Relaxed surfaces of PtSeY2 (R-3m)

Miller indices refer to the conventional cell with roughly a = 4.1 Å, c = 19.9 Å. A slab's termination, or an adsorbate's site, needn't be the most stable one. Unless it was free, the lattice is the bulk crystal's, which may come from another functional.

A (10-17) slab (14 Pt, 14 Se and 28 Y atoms), relaxed in r2SCAN+rVV10 with the first 26 atoms held:
56
Lattice="3.9951 0 0 0 21.3676 0 0 0 31.1635" pbc="T T F"
Se 1.998 1.42 12.182
Se 0 12.104 12.182
Y 1.998 10.004 12.844
Y 0 20.688 12.844
Pt 0 8.069 13.316
Pt 1.998 18.753 13.316
Y 1.998 6.135 13.787
Y 0 16.818 13.787
Se 0 4.035 14.449
Se 1.998 14.719 14.449
Y 1.998 1.935 15.11
Y 0 12.619 15.11
Pt 0 0 15.582
Pt 1.998 10.684 15.582
Y 0 8.749 16.053
Y 1.998 19.433 16.053
Se 1.998 6.649 16.715
Se 0 17.333 16.715
Y 0 4.549 17.376
Y 1.998 15.233 17.376
Pt 1.998 2.614 17.848
Pt 0 13.298 17.848
Y 0 0.679 18.319
Y 1.998 11.363 18.319
Se 0 9.263 18.981
Se 1.998 19.947 18.981
Se 0 6.548 7.686
Y 1.998 4.808 8.44
Y 0 15.248 8.536
Pt 0 2.719 8.764
Pt 1.998 13.405 8.756
Y 1.998 0.946 9.439
Y 0 11.575 9.428
Se 0 20.253 9.749
Se 1.998 9.566 9.846
Y 0 7.46 10.4
Y 1.998 18.195 10.603
Pt 0 16.238 11.029
Pt 1.998 5.543 11.083
Y 0 3.56 11.471
Y 1.998 14.252 11.473
Y 1.998 7.115 19.691
Y 0 17.808 19.692
Pt 0 5.13 20.134
Pt 1.998 15.825 20.081
Y 1.998 3.173 20.56
Y 0 13.907 20.764
Se 1.998 11.802 21.318
Se 0 1.115 21.415
Y 0 9.792 21.735
Y 1.998 20.422 21.725
Pt 1.998 7.962 22.408
Pt 0 18.649 22.4
Y 0 6.12 22.627
Y 1.998 16.559 22.723
Se 0 14.819 23.478

A (1 0 -1 10) slab (7 Pt, 7 Se and 14 Y atoms), relaxed in r2SCAN+rVV10:
28
Lattice="3.9951 0 0 0 13.4898 0 0 0 27.6486" pbc="T T F"
Y 0 7.866 7.898
Pt 1.998 6.108 8.447
Se 0 12.896 8.505
Y 0 4.423 9.425
Y 1.998 11.215 9.436
Se 1.998 2.522 10.179
Pt 0 9.241 10.23
Y 1.998 7.411 10.97
Y 0 0.525 11.131
Se 0 5.469 12.062
Pt 1.998 12.207 12.069
Y 0 10.356 12.816
Y 1.998 3.428 12.996
Pt 0 1.658 13.824
Se 1.998 8.403 13.824
Y 1.998 13.378 14.653
Y 0 6.45 14.833
Pt 1.998 4.6 15.58
Se 0 11.338 15.587
Y 0 2.792 16.518
Y 1.998 9.395 16.679
Pt 0 7.566 17.419
Se 1.998 0.794 17.469
Y 1.998 5.591 18.212
Y 0 12.383 18.223
Se 0 3.91 19.143
Pt 1.998 10.698 19.202
Y 0 8.94 19.751
